Relaxed surfaces of AlGa3N4 (I-42m)

Miller indices refer to the conventional cell with roughly a = 4.5 Å, c = 8.9 Å. A slab's termination, or an adsorbate's site, needn't be the most stable one. Unless it was free, the lattice is the bulk crystal's, which may come from another functional.

A (110) slab (4 Al, 12 Ga and 16 N atoms), relaxed in r2SCAN with the first 16 atoms held:
32
Lattice="5.4682 0 0 -1.8206 5.1562 0 0 0 25.0317" pbc="T T F"
Ga 0 0 10.128
N 0.043 1.952 10.128
Al 1.824 2.578 10.128
N 1.822 4.466 10.128
Ga 2.734 0 11.707
N 2.715 1.947 11.668
Ga -0.91 2.578 11.707
N -0.929 4.525 11.746
Al 0 0 13.286
N -0.002 1.888 13.286
Ga 1.824 2.578 13.286
N 1.866 4.53 13.286
N -0.929 4.525 14.826
Ga 2.734 0 14.865
N 2.715 1.947 14.904
Ga -0.91 2.578 14.865
N 0.021 1.877 6.951
N 1.884 4.511 6.951
Al 5.311 0.111 7.169
Ga 1.645 2.705 7.162
Ga 2.735 0.004 8.499
Ga 4.554 2.576 8.499
N -0.912 4.513 8.49
N 2.728 1.938 8.576
Ga 5.467 0.001 16.488
N 0.06 1.937 16.463
Al 1.828 2.575 16.491
N 1.841 4.455 16.463
Ga 2.573 0.11 17.829
Ga 4.4 2.694 17.829
N 2.74 1.93 17.983
N -0.904 4.508 18.071

A (102) slab (7 Al, 21 Ga and 28 N atoms), relaxed in r2SCAN:
56
Lattice="4.466 0 0 0 12.6291 0 0 0 23.4842" pbc="T T F"
N 1.15 3.157 6.955
N 1.186 6.352 6.992
N 1.203 9.44 7.002
N 1.12 12.627 7.039
Ga 2.05 1.573 7.208
Ga 2.043 4.744 7.195
Al 2.067 7.892 7.214
Ga 2.048 11.052 7.21
Al 0.015 0 8.54
Ga 0.018 3.157 8.536
Ga 0.02 6.31 8.537
N 3.37 7.895 8.537
Ga 0.021 9.477 8.532
N 3.415 1.546 8.573
N 3.361 4.732 8.611
N 3.412 11.086 8.575
N 1.107 0.003 10.122
Ga 2.254 1.579 10.175
N 1.165 3.194 10.156
Al 2.26 4.734 10.174
N 1.169 6.276 10.161
Ga 2.256 7.893 10.176
N 1.11 9.468 10.195
Ga 2.253 11.05 10.177
Ga 0.033 0 11.744
Ga 0.033 3.156 11.742
N 3.353 4.737 11.709
Ga 0.033 6.312 11.741
N 3.407 7.927 11.739
Al 0.03 9.47 11.742
N 3.407 11.014 11.746
N 3.353 1.575 11.776
N 1.169 0.035 13.323
Al 2.26 1.578 13.31
N 1.165 3.118 13.328
Ga 2.254 4.733 13.309
Ga 2.253 7.891 13.307
N 1.11 9.473 13.289
Ga 2.256 11.048 13.309
N 1.107 6.309 13.362
Ga 0.02 0.002 14.948
N 3.361 1.58 14.874
Ga 0.018 3.155 14.948
N 3.415 4.766 14.911
Al 0.015 6.312 14.944
N 3.412 7.855 14.909
N 3.37 11.046 14.947
Ga 0.021 9.464 14.952
Ga 2.043 1.567 16.289
Ga 2.05 4.739 16.276
Ga 2.048 7.889 16.274
Al 2.067 11.049 16.27
N 1.12 6.314 16.446
N 1.15 3.155 16.529
N 1.203 9.501 16.483
N 1.186 12.589 16.492
